Relaxed surfaces of GeO2 (Pbcn)

Miller indices refer to the conventional cell with roughly a = 4.4 Å, b = 5.3 Å, c = 14.4 Å. A slab's termination, or an adsorbate's site, needn't be the most stable one. Unless it was free, the lattice is the bulk crystal's, which may come from another functional.

A (100) slab (36 Ge and 72 O atoms), relaxed in r2SCAN:
108
Lattice="5.3099 0 0 0 14.4336 0 0 0 26.7472" pbc="T T F"
O 3.826 4.647 6.856
O 2.121 6.837 6.936
O 1.484 11.864 6.856
O 3.188 14.054 6.936
O 4.612 2.052 6.984
O 0.698 9.269 6.984
Ge 3.508 1.053 7.935
Ge 3.317 5.955 7.943
Ge 1.802 8.269 7.935
Ge 1.993 13.172 7.943
Ge 4.721 3.557 7.992
Ge 0.589 10.774 7.992
O 1.874 0.47 8.748
O 3.436 7.686 8.748
O 3.375 2.803 8.942
O 4.857 5.241 8.907
O 1.935 10.02 8.942
O 0.453 12.458 8.907
O 0.79 2.841 9.09
O 4.52 10.058 9.09
O 4.605 0.394 9.233
O 2.145 5.216 9.193
O 0.705 7.611 9.233
O 3.165 12.433 9.193
Ge 0.742 1.221 10.067
Ge 2.28 3.602 10.142
Ge 4.568 8.438 10.067
Ge 3.03 10.819 10.142
Ge 0.712 5.977 10.157
Ge 4.598 13.193 10.157
O 2.133 1.981 11.043
O 4.618 6.811 11.033
O 3.177 9.198 11.043
O 0.692 14.028 11.033
O 0.896 4.392 11.15
O 4.414 11.609 11.15
O 4.803 1.99 11.349
O 3.542 4.398 11.288
O 0.507 9.206 11.349
O 1.768 11.615 11.288
O 1.972 6.783 11.373
O 3.338 14 11.373
Ge 3.403 1.196 12.298
Ge 4.975 3.592 12.296
Ge 3.405 5.999 12.271
Ge 1.907 8.413 12.298
Ge 0.335 10.808 12.296
Ge 1.904 13.215 12.271
O 1.983 0.409 13.206
O 4.826 5.216 13.209
O 3.327 7.626 13.206
O 0.484 12.433 13.209
O 3.538 2.797 13.284
O 1.772 10.014 13.284
O 4.638 0.409 13.541
O 0.883 2.797 13.463
O 2.171 5.216 13.538
O 0.672 7.626 13.541
O 4.427 10.014 13.463
O 3.139 12.433 13.538
Ge 0.748 1.196 14.449
Ge 4.562 8.413 14.449
Ge 2.32 3.592 14.451
Ge 0.751 5.999 14.476
Ge 2.99 10.808 14.451
Ge 4.559 13.215 14.476
O 2.148 1.99 15.398
O 4.626 6.783 15.374
O 3.162 9.206 15.398
O 0.683 14 15.374
O 0.887 4.398 15.459
O 4.423 11.615 15.459
O 3.551 4.392 15.598
O 1.759 11.609 15.598
O 4.788 1.981 15.704
O 1.963 6.811 15.714
O 0.522 9.198 15.704
O 3.347 14.028 15.714
Ge 4.935 3.602 16.605
Ge 3.367 5.977 16.59
Ge 0.375 10.819 16.605
Ge 1.943 13.193 16.59
Ge 3.397 1.221 16.68
Ge 1.913 8.438 16.68
O 1.95 0.394 17.515
O 3.36 7.611 17.515
O 4.8 5.216 17.554
O 0.51 12.433 17.554
O 3.445 2.841 17.658
O 1.865 10.058 17.658
O 0.72 2.803 17.806
O 2.202 5.241 17.84
O 4.59 10.02 17.806
O 3.108 12.458 17.84
O 4.529 0.47 17.999
O 0.781 7.686 17.999
Ge 0.853 1.053 18.812
Ge 2.066 3.557 18.756
Ge 0.662 5.955 18.804
Ge 4.457 8.269 18.812
Ge 3.244 10.774 18.756
Ge 4.648 13.172 18.804
O 1.957 2.052 19.764
O 4.776 6.837 19.812
O 3.353 9.269 19.764
O 0.534 14.054 19.812
O 1.171 4.647 19.891
O 4.139 11.864 19.891

A (110) slab (48 Ge and 96 O atoms), relaxed in r2SCAN:
144
Lattice="6.8585 0 0 0 14.4336 0 0 0 28.1966" pbc="T T F"
O 3.761 9.321 6.974
O 0.332 12.329 6.974
O 1.336 9.978 7.673
O 4.765 11.672 7.673
O 1.442 0.418 7.802
O 4.871 6.799 7.802
Ge 3.058 10.714 7.798
Ge 6.488 10.936 7.798
O 6.047 9.206 8.22
O 2.618 12.444 8.22
Ge 4.234 8.316 8.413
Ge 0.805 13.335 8.413
O 2.448 7.615 8.674
Ge 0.844 8.515 8.745
Ge 4.273 13.135 8.745
O 5.877 14.036 8.674
O 2.63 2.768 8.808
O 6.06 4.449 8.808
O 3.744 0.407 9.177
O 0.315 6.809 9.177
Ge 1.892 1.256 9.321
Ge 5.321 5.961 9.321
O 3.476 10.018 9.384
O 0.047 11.633 9.384
O 0.091 1.987 9.582
O 3.52 5.229 9.582
Ge 5.353 1.133 9.709
Ge 1.924 6.083 9.709
O 4.754 7.66 10.125
O 1.325 13.99 10.125
O 4.804 2.773 10.356
Ge 3.087 3.539 10.375
Ge 6.516 3.678 10.375
O 1.375 4.444 10.356
O 0.942 9.234 10.4
O 4.371 12.416 10.4
Ge 0.192 10.848 11.042
Ge 3.621 10.802 11.042
O 2.414 1.943 11.119
O 5.843 5.274 11.119
O 5.391 10.03 11.11
O 1.962 11.62 11.11
O 5.52 0.357 11.326
O 2.091 6.859 11.326
O 3.178 9.197 11.821
O 6.607 12.454 11.821
Ge 4.88 8.395 11.878
Ge 1.451 13.255 11.878
O 6.779 2.805 12.139
O 3.35 4.412 12.139
O 6.573 7.653 12.129
Ge 1.428 8.454 12.08
Ge 4.858 13.196 12.08
O 3.144 13.997 12.129
O 0.929 0.41 12.684
O 4.358 6.807 12.684
O 0.698 10.046 12.684
O 4.127 11.604 12.684
Ge 2.604 1.233 12.827
Ge 6.034 5.984 12.827
Ge 6.075 1.226 12.906
Ge 2.646 5.991 12.906
O 4.318 1.986 13.045
O 0.889 5.231 13.045
O 1.988 7.624 13.61
O 5.418 14.026 13.61
O 2.119 2.812 13.727
O 5.549 4.405 13.727
O 5.042 9.216 13.697
O 1.613 12.434 13.697
Ge 0.436 3.589 13.806
Ge 3.866 3.627 13.806
Ge 0.906 10.844 14.39
Ge 4.335 10.806 14.39
O 6.588 2 14.499
O 3.158 5.217 14.499
O 2.652 10.029 14.469
O 6.081 11.622 14.469
O 2.783 0.408 14.587
O 6.212 6.809 14.587
O 0.453 9.202 15.151
O 3.883 12.448 15.151
Ge 5.555 8.443 15.29
Ge 2.126 13.208 15.29
Ge 2.167 8.45 15.369
Ge 5.596 13.201 15.369
O 4.074 2.83 15.512
O 0.645 4.387 15.512
O 3.843 7.627 15.513
O 0.413 14.024 15.513
O 5.057 0.437 16.067
Ge 3.343 1.238 16.116
Ge 6.772 5.979 16.116
O 1.628 6.78 16.067
O 4.851 10.022 16.058
O 1.421 11.628 16.058
Ge 6.75 1.178 16.319
Ge 3.32 6.038 16.319
O 1.593 1.98 16.375
O 5.023 5.237 16.375
O 6.11 7.574 16.871
O 2.68 14.076 16.871
O 6.239 2.814 17.087
O 2.809 4.403 17.087
O 2.358 9.16 17.077
O 5.787 12.491 17.077
Ge 1.15 3.585 17.155
Ge 4.579 3.632 17.155
O 3.83 2.017 17.796
O 0.4 5.2 17.796
O 6.826 9.99 17.84
Ge 1.684 10.756 17.822
Ge 5.114 10.895 17.822
O 3.397 11.66 17.84
O 0.017 0.443 18.071
O 3.447 6.773 18.071
Ge 6.277 8.35 18.488
Ge 2.847 13.3 18.488
O 4.681 9.204 18.615
O 1.251 12.446 18.615
O 1.295 2.801 18.813
O 4.725 4.416 18.813
Ge 2.879 8.473 18.876
Ge 6.309 13.178 18.876
O 1.027 7.624 19.019
O 4.457 14.026 19.019
O 2.141 9.984 19.389
O 5.57 11.666 19.389
O 2.324 0.398 19.522
Ge 3.928 1.298 19.451
Ge 0.499 5.919 19.451
O 5.753 6.819 19.522
Ge 0.537 1.099 19.784
Ge 3.967 6.118 19.784
O 5.583 1.99 19.976
O 2.154 5.227 19.976
Ge 1.713 3.498 20.399
Ge 5.142 3.719 20.399
O 3.33 7.635 20.395
O 6.759 14.015 20.395
O 3.436 2.761 20.523
O 0.006 4.456 20.523
O 1.01 2.104 21.222
O 4.439 5.112 21.222

A (111) slab (48 Ge and 96 O atoms), relaxed in r2SCAN:
144
Lattice="6.8585 0 0 2.7476 14.8197 0 0 0 26.9216" pbc="T T F"
O 6.46 8.757 6.987
O 9.448 14.454 7.042
O 7.584 6.135 7.238
O 5.284 1.843 7.361
Ge 5.062 0.142 7.72
O 1.908 3.644 7.664
O 3.026 11.705 7.721
O 6.896 13.482 7.74
O 2.715 1.079 7.777
O 4.043 9.252 7.813
Ge 1.136 0.348 7.918
Ge 5.781 9.939 8.116
Ge 2.314 10.146 8.144
Ge 6.947 7.476 8.174
O 1.899 8.371 8.196
O 7.469 10.859 8.17
O 5.164 6.732 8.265
Ge 1.191 4.992 8.533
Ge 3.565 7.604 8.548
O 6.221 4.203 8.589
O 3.034 5.844 8.586
O 0.626 1.734 8.945
Ge 4.649 5.038 8.937
O 5.306 11.521 8.908
Ge 2.393 2.531 8.989
Ge 5.774 2.424 9.066
O 4.092 3.275 9.179
Ge 6.976 12.367 9.206
O 4.201 13.903 9.155
Ge 3.508 12.189 9.412
O 5.23 0.63 9.482
O 6.192 8.89 9.492
O 7.47 6.444 9.695
O 8.659 12.929 9.789
O 2.803 10.446 9.859
O 1.731 3.916 10.109
O 3.686 7.923 10.322
O 2.689 1.254 10.526
O 6.444 13.603 10.51
O 4.835 5.402 10.686
O 6.067 2.838 10.94
Ge 4.735 14.356 10.911
O 7.097 11.056 10.967
Ge 8.125 14.323 10.97
O 4.084 12.59 11.148
O 8.147 8.541 11.17
O 0.232 0.224 11.283
Ge 2.939 9.337 11.332
Ge 6.397 9.367 11.263
O 2.459 6.002 11.645
Ge 7.616 6.786 11.567
O 4.699 10.082 11.564
O 5.928 7.597 11.691
Ge 4.19 6.796 11.779
Ge 1.919 4.217 11.932
O 3.633 3.431 11.977
Ge 5.393 4.2 12.042
O 7.101 5.045 11.992
O 4.872 0.902 12.119
Ge 3.187 1.659 12.33
Ge 6.618 1.664 12.395
O 1.438 2.458 12.439
O 2.505 10.755 12.416
O 8.281 13.185 12.452
O 5.247 14.754 12.643
O 3.444 8.196 12.745
Ge 4.212 11.467 12.711
Ge 7.603 11.461 12.709
O 4.74 5.637 13.083
O 6.884 9.745 13.058
O 5.886 12.179 13.116
O 5.911 3.076 13.408
O 7.785 7.17 13.513
O 2.097 4.61 13.839
O 3.7 12.888 13.805
O 6.812 0.501 13.863
O 3.393 2.05 14.177
Ge 5.373 13.599 14.211
Ge 8.84 13.605 14.213
O 4.338 10.312 14.279
O 5.399 7.788 14.483
Ge 7.078 8.583 14.526
O 8.162 11.881 14.47
O 7.08 14.311 14.506
Ge 3.65 8.588 14.591
O 1.966 9.345 14.802
O 6.595 5.201 14.929
Ge 1.444 6.047 14.88
O 3.204 6.816 14.944
Ge 4.919 6.03 14.99
Ge 2.647 3.45 15.142
O 0.909 2.65 15.231
O 4.379 4.245 15.276
O 2.139 0.164 15.358
Ge 6.08 3.461 15.355
Ge 3.898 0.909 15.589
O 6.606 10.023 15.639
Ge 0.44 0.879 15.659
O 5.548 1.706 15.751
O 5.501 12.476 15.773
O 7.629 7.409 15.981
Ge 4.85 10.71 16.01
Ge 8.319 10.743 15.951
O 9.347 14.01 15.955
O 2.002 4.844 16.236
O 4.149 8.993 16.396
O 3.141 11.464 16.412
O 3.152 2.324 16.599
O 5.106 6.33 16.813
O 7.785 12.137 17.133
O 6.782 14.62 17.063
O 6.226 3.803 17.226
O 0.646 1.357 17.43
O 8.466 9.617 17.439
Ge 6.077 12.878 17.51
O 2.745 6.972 17.743
Ge 2.609 12.699 17.716
O 5.384 11.164 17.766
Ge 4.445 7.716 17.932
Ge 7.922 7.823 17.855
Ge 2.188 5.209 17.985
O 6.211 8.513 17.976
O 4.279 13.546 18.013
O 3.803 4.403 18.336
O 7.475 6.044 18.332
Ge 3.272 2.642 18.373
Ge 5.647 5.254 18.388
O 4.939 1.875 18.726
Ge 6.749 2.77 18.748
O 1.673 3.514 18.657
Ge 4.523 0.101 18.777
Ge 1.057 0.308 18.806
O 8.974 14.208 18.752
Ge 5.701 9.898 19.003
O 2.795 0.995 19.108
O 4.122 9.168 19.144
Ge 8.634 10.105 19.201
O 2.689 11.584 19.181
O 6.559 13.362 19.2
O 4.929 6.603 19.258
O 8.412 8.404 19.561
O 6.112 4.111 19.684
O 0.378 1.49 19.934
O 6.995 10.612 19.879

A (011) slab (36 Ge and 72 O atoms), relaxed in r2SCAN:
108
Lattice="4.341 0 0 0 15.3793 0 0 0 30.0535" pbc="T T F"
O 1.257 5.112 6.96
O 0.708 7.902 7.292
Ge 2.119 3.931 7.939
O 0.63 10.632 7.903
O 2.841 2.343 8.021
Ge 0.272 6.336 7.952
O 3.476 4.966 8.535
O 0.625 13.383 8.463
Ge 0.072 9.077 8.577
O 0.963 0.625 8.903
O 3.296 7.543 8.886
Ge 0.07 11.832 9.154
O 1.155 3.461 9.349
O 1.057 6.039 9.549
O 3.321 10.279 9.568
Ge 2.111 1.746 9.673
Ge 0.158 14.63 9.682
O 1.237 8.739 9.974
O 3.332 13.033 10.145
Ge 4.322 4.558 10.249
O 3.188 0.381 10.44
Ge 2.241 7.21 10.379
O 1.233 11.505 10.548
O 3.402 3.041 10.746
Ge 2.203 9.979 11.034
O 3.122 5.726 11.071
O 1.181 14.283 11.167
O 1.271 1.619 11.443
O 3.207 8.421 11.431
Ge 2.199 12.761 11.583
O 0.909 4.314 11.814
O 1.211 6.925 11.984
O 3.099 11.191 12.1
Ge 2.194 0.186 12.169
Ge 0 2.745 12.344
O 0.953 9.649 12.445
O 3.121 13.999 12.637
Ge 2.167 5.46 12.687
Ge 0.035 8.08 12.859
O 0.939 12.432 13.002
O 3.366 1.325 13.05
O 3.093 3.947 13.268
Ge 0.013 10.881 13.514
O 3.446 6.622 13.557
O 1.032 15.234 13.633
O 3.372 9.317 13.92
O 0.938 2.543 13.981
Ge 0.047 13.68 14.054
O 1.284 5.221 14.293
O 1.024 7.833 14.485
O 3.461 12.116 14.571
Ge 0.037 1.087 14.706
Ge 2.203 3.694 14.878
O 1.281 10.562 14.927
O 3.451 14.9 15.127
Ge 0.033 6.389 15.176
Ge 2.207 8.996 15.348
O 1.291 13.346 15.482
O 3.195 2.25 15.569
O 3.454 4.862 15.76
Ge 2.218 11.782 15.999
O 1.201 0.766 16.134
O 3.109 7.54 16.072
O 3.203 10.228 16.42
O 1.275 3.461 16.497
Ge 2.184 14.582 16.539
O 0.922 6.136 16.786
O 1.195 8.758 17.003
O 3.109 13.03 17.051
Ge 2.205 2.003 17.195
Ge 4.337 4.623 17.366
O 0.951 11.464 17.417
O 3.123 0.434 17.609
Ge 2.17 7.338 17.71
Ge 0.023 9.897 17.884
O 0.929 14.271 17.954
O 3.382 3.158 18.069
O 3.08 5.769 18.24
Ge 0.028 12.701 18.471
O 1.036 1.662 18.622
O 3.441 8.464 18.611
O 3.351 11.179 18.886
Ge 0.032 0.104 19.02
O 0.952 4.357 18.983
O 1.231 7.042 19.308
O 3.403 13.957 19.506
O 1.018 9.702 19.613
Ge 0.07 2.873 19.674
Ge 2.152 5.525 19.805
O 1.161 12.43 19.908
O 3.407 1.344 20.079
Ge 4.281 8.337 20.38
Ge 2.329 10.832 20.372
O 3.228 4.044 20.504
O 1.15 15.183 20.485
O 3.325 6.622 20.705
Ge 2.24 13.63 20.9
O 1.126 2.54 21.168
O 3.134 9.458 21.151
Ge 2.242 1.006 21.477
O 1.306 5.117 21.518
O 2.795 12.079 21.591
O 0.671 7.74 22.033
Ge 2.443 3.747 22.102
Ge 4.29 6.152 22.115
O 2.8 14.83 22.15
O 2.879 2.181 22.761
O 3.427 4.971 23.093
